Relaxed structures: R-3m AgScO2(01-12) on Pmc21 ScAlN2(010) [wurtzite (10-10)]

3 cells of AgScO2(01-12) on 4 of ScAlN2(010), with [2-1-10] along [100]; the film is strained by +3.8% and +1.8% in the plane and −2.0% along its normal. The learned potential PET-MAD placed the film on the substrate, for up to three pairs of terminations. DFT then relaxed up to 6 Å on each side of the interface, with the rest of the substrate held and the rest of the film rigid, and the same atoms of each slab alone.

The interface (21 Ag, 32 Al, 64 N, 42 O and 53 Sc atoms), relaxed in r2SCAN+rVV10:
212
Lattice="3.3217 0 0 0 19.7355 0 0 0 53.76" pbc="T T F"
N 3.315 2.862 7.094
Sc 3.316 4.903 7.069
N 3.315 7.796 7.094
Sc 3.316 9.837 7.069
N 3.315 12.73 7.094
Sc 3.316 14.771 7.069
N 3.315 17.663 7.094
Sc 3.316 19.705 7.069
Al 1.654 2.433 7.931
Al 1.654 7.367 7.931
Al 1.654 12.3 7.931
Al 1.654 17.234 7.931
N 1.654 0.511 8.076
N 1.654 5.445 8.076
N 1.654 10.379 8.076
N 1.654 15.313 8.076
N 1.655 2.97 9.745
N 1.655 7.904 9.745
N 1.655 12.838 9.745
N 1.655 17.772 9.745
Al 1.656 4.844 9.865
Al 1.656 9.778 9.865
Al 1.656 14.712 9.865
Al 1.656 19.646 9.865
N 3.317 0.309 10.77
Sc 3.318 2.473 10.817
N 3.317 5.243 10.77
Sc 3.318 7.407 10.817
N 3.317 10.177 10.77
Sc 3.318 12.341 10.817
N 3.317 15.11 10.77
Sc 3.318 17.274 10.817
Sc 0 0.003 12.886
N 0 2.775 12.934
Sc 0 4.937 12.886
N 0 7.709 12.934
Sc 0 9.871 12.886
N 0 12.643 12.934
Sc 0 14.805 12.886
N 0 17.576 12.934
Al 1.661 2.375 13.861
Al 1.661 7.309 13.861
Al 1.661 12.243 13.861
Al 1.661 17.177 13.861
N 1.661 0.497 13.98
N 1.661 5.431 13.98
N 1.661 10.364 13.98
N 1.661 15.298 13.98
N 1.661 2.964 15.633
N 1.661 7.898 15.633
N 1.661 12.831 15.633
N 1.661 17.765 15.633
Al 1.661 4.842 15.752
Al 1.661 9.776 15.752
Al 1.661 14.71 15.752
Al 1.661 19.644 15.752
N 0 0.308 16.679
Sc 0 2.47 16.727
N 0 5.242 16.679
Sc 0 7.404 16.727
N 0 10.176 16.679
Sc 0 12.338 16.727
N 0 15.11 16.679
Sc 0 17.272 16.727
Sc 0 0.003 18.802
N 0 2.775 18.85
Sc 0 4.937 18.802
N 0 7.709 18.85
Sc 0 9.871 18.802
N 0 12.643 18.85
Sc 0 14.805 18.802
N 0 17.576 18.85
Al 1.661 2.375 19.777
Al 1.661 7.309 19.777
Al 1.661 12.243 19.777
Al 1.661 17.177 19.777
N 1.661 0.497 19.896
N 1.661 5.431 19.896
N 1.661 10.364 19.896
N 1.661 15.298 19.896
N 1.661 2.964 21.548
N 1.661 7.898 21.548
N 1.661 12.831 21.548
N 1.661 17.765 21.548
Al 1.661 4.842 21.667
Al 1.661 9.776 21.667
Al 1.661 14.71 21.667
Al 1.661 19.644 21.667
N 0 0.308 22.594
Sc 0 2.47 22.642
N 0 5.242 22.594
Sc 0 7.404 22.642
N 0 10.176 22.594
Sc 0 12.338 22.642
N 0 15.11 22.594
Sc 0 17.272 22.642
Sc 0.012 0.017 24.731
N 3.306 2.755 24.743
Sc 3.295 4.898 24.663
N 3.309 7.726 24.712
Sc 0.013 9.881 24.74
Sc 0.038 14.823 24.746
N 0.024 12.646 24.771
N 0.035 17.589 24.779
Al 1.647 7.298 25.592
Al 1.644 2.358 25.67
N 1.631 5.412 25.711
Al 1.684 12.231 25.702
Al 1.697 17.223 25.715
N 1.673 0.493 25.826
N 1.678 10.346 25.868
N 1.704 15.334 25.854
N 1.646 7.804 27.345
N 1.602 2.939 27.426
Al 1.599 4.81 27.453
N 1.689 12.829 27.466
N 1.713 17.894 27.499
Al 1.726 14.747 27.645
Al 1.698 0.124 27.682
Al 1.681 9.663 27.652
N 3.262 5.103 28.389
Sc 3.281 7.2 28.433
N 0.079 15.282 28.548
Sc 0.052 17.43 28.54
N 0.047 0.493 28.611
Sc 3.205 2.782 28.628
Sc 0.011 12.25 28.576
N 0.034 10.058 28.651
O 1.806 7.574 30.03
O 1.848 13.345 30.08
Ag 2.11 5.098 30.524
O 2.068 2.563 30.563
Sc 0.166 14.63 30.599
Sc 0.156 8.835 30.702
Sc 0.146 0.931 30.771
Ag 1.81 17.701 31.145
O 1.828 15.73 31.246
O 1.826 19.639 31.175
Ag 1.808 11.72 31.291
O 1.814 9.722 31.534
O 0.165 7.831 32.696
O 0.174 14.275 32.845
O 0.209 1.31 32.931
Ag 0.192 5.79 33.152
Sc 1.875 2.479 33.299
Sc 1.83 8.941 33.394
Sc 1.839 15.488 33.353
Ag 0.168 12.317 33.548
Ag 0.199 18.954 33.511
O 0.201 3.803 33.816
O 0.182 16.834 33.838
O 0.174 10.272 33.926
O 1.847 2.094 35.391
O 1.847 8.672 35.391
O 1.847 15.251 35.391
Ag 1.849 0.046 35.932
Sc 0.188 3.334 35.933
Ag 1.849 6.624 35.932
Sc 0.188 9.913 35.933
Ag 1.849 13.203 35.932
Sc 0.188 16.491 35.933
O 1.85 4.576 36.474
O 1.85 11.155 36.474
O 1.85 17.733 36.474
O 0.187 2.901 37.993
O 0.187 9.479 37.993
O 0.187 16.058 37.993
Ag 0.188 0.852 38.534
Sc 1.849 4.141 38.535
Ag 0.188 7.431 38.534
Sc 1.849 10.719 38.535
Ag 0.188 14.009 38.534
Sc 1.849 17.298 38.535
O 0.189 5.383 39.076
O 0.189 11.961 39.076
O 0.189 18.54 39.076
O 1.847 3.707 40.596
O 1.847 10.286 40.596
O 1.847 16.864 40.596
Ag 1.849 1.659 41.136
Sc 0.188 4.948 41.138
Ag 1.849 8.238 41.136
Sc 0.188 11.526 41.138
Ag 1.849 14.816 41.136
Sc 0.188 18.105 41.138
O 1.85 6.189 41.678
O 1.85 12.768 41.678
O 1.85 19.346 41.678
O 0.188 4.579 43.204
O 0.188 11.158 43.204
O 0.188 17.736 43.204
Ag 0.187 2.552 43.66
Sc 1.85 5.794 43.742
Ag 0.187 9.131 43.66
Sc 1.85 12.372 43.742
Ag 0.187 15.709 43.66
Sc 1.85 18.951 43.742
O 0.19 0.526 44.169
O 0.19 7.105 44.169
O 0.19 13.683 44.169
O 1.848 5.573 45.825
O 1.848 12.151 45.825
O 1.848 18.73 45.825
Sc 0.194 0.415 46.174
Ag 1.851 3.507 46.183
Sc 0.194 6.994 46.174
Ag 1.851 10.085 46.183
Sc 0.194 13.572 46.174
Ag 1.851 16.664 46.183
O 1.854 1.492 46.653
O 1.854 8.07 46.653
O 1.854 14.649 46.653

The strained slab of R-3m AgScO2(01-12) alone (21 Ag, 42 O and 21 Sc atoms), relaxed in r2SCAN+rVV10:
84
Lattice="3.3217 0 0 0 19.7355 0 0 0 30.24" pbc="T T F"
O 1.848 0.238 7.013
O 1.849 6.817 7.014
O 1.849 13.396 7.014
Sc 0.186 1.315 7.484
Ag 1.849 4.81 7.502
Sc 0.188 7.894 7.484
Ag 1.849 11.389 7.503
Sc 0.187 14.473 7.484
Ag 1.849 17.967 7.502
O 1.85 2.744 7.828
O 1.849 9.323 7.828
O 1.849 15.901 7.828
O 0.188 1.206 9.489
O 0.188 7.784 9.489
O 0.188 14.363 9.489
Sc 1.849 2.52 9.913
Sc 1.849 9.098 9.913
Sc 1.849 15.677 9.913
Ag 0.189 5.761 9.996
Ag 0.189 12.34 9.995
Ag 0.189 18.919 9.996
O 0.189 3.735 10.452
O 0.189 10.313 10.452
O 0.189 16.892 10.451
O 1.849 2.113 11.977
O 1.849 8.691 11.977
O 1.849 15.27 11.977
Ag 1.85 0.064 12.517
Sc 0.189 3.353 12.519
Ag 1.85 6.643 12.517
Sc 0.189 9.931 12.519
Ag 1.85 13.221 12.517
Sc 0.189 16.51 12.519
O 1.851 4.595 13.059
O 1.851 11.173 13.059
O 1.851 17.752 13.059
O 0.188 2.919 14.579
O 0.188 9.498 14.579
O 0.188 16.076 14.579
Ag 0.19 0.871 15.119
Sc 1.85 4.16 15.121
Ag 0.19 7.449 15.119
Sc 1.85 10.738 15.121
Ag 0.19 14.028 15.119
Sc 1.85 17.317 15.121
O 0.19 5.401 15.661
O 0.19 11.98 15.661
O 0.19 18.558 15.661
O 1.849 3.726 17.181
O 1.849 10.305 17.181
O 1.849 16.883 17.181
Ag 1.85 1.678 17.721
Sc 0.189 4.966 17.723
Ag 1.85 8.256 17.721
Sc 0.189 11.545 17.723
Ag 1.85 14.835 17.721
Sc 0.189 18.123 17.723
O 1.851 6.208 18.263
O 1.851 12.787 18.263
O 1.851 19.365 18.263
O 0.189 4.598 19.789
O 0.189 11.176 19.789
O 0.189 17.755 19.789
Ag 0.188 2.571 20.245
Ag 0.188 9.149 20.245
Ag 0.188 15.728 20.245
Sc 1.851 5.813 20.327
Sc 1.851 12.391 20.327
Sc 1.851 18.97 20.327
O 0.192 0.545 20.754
O 0.192 7.123 20.754
O 0.192 13.702 20.754
O 1.849 5.591 22.41
O 1.849 12.17 22.41
O 1.849 18.748 22.41
Sc 0.195 0.434 22.759
Ag 1.852 3.526 22.768
Sc 0.195 7.013 22.759
Ag 1.852 10.104 22.768
Sc 0.195 13.591 22.759
Ag 1.852 16.683 22.768
O 1.855 1.51 23.238
O 1.855 8.089 23.238
O 1.855 14.667 23.238
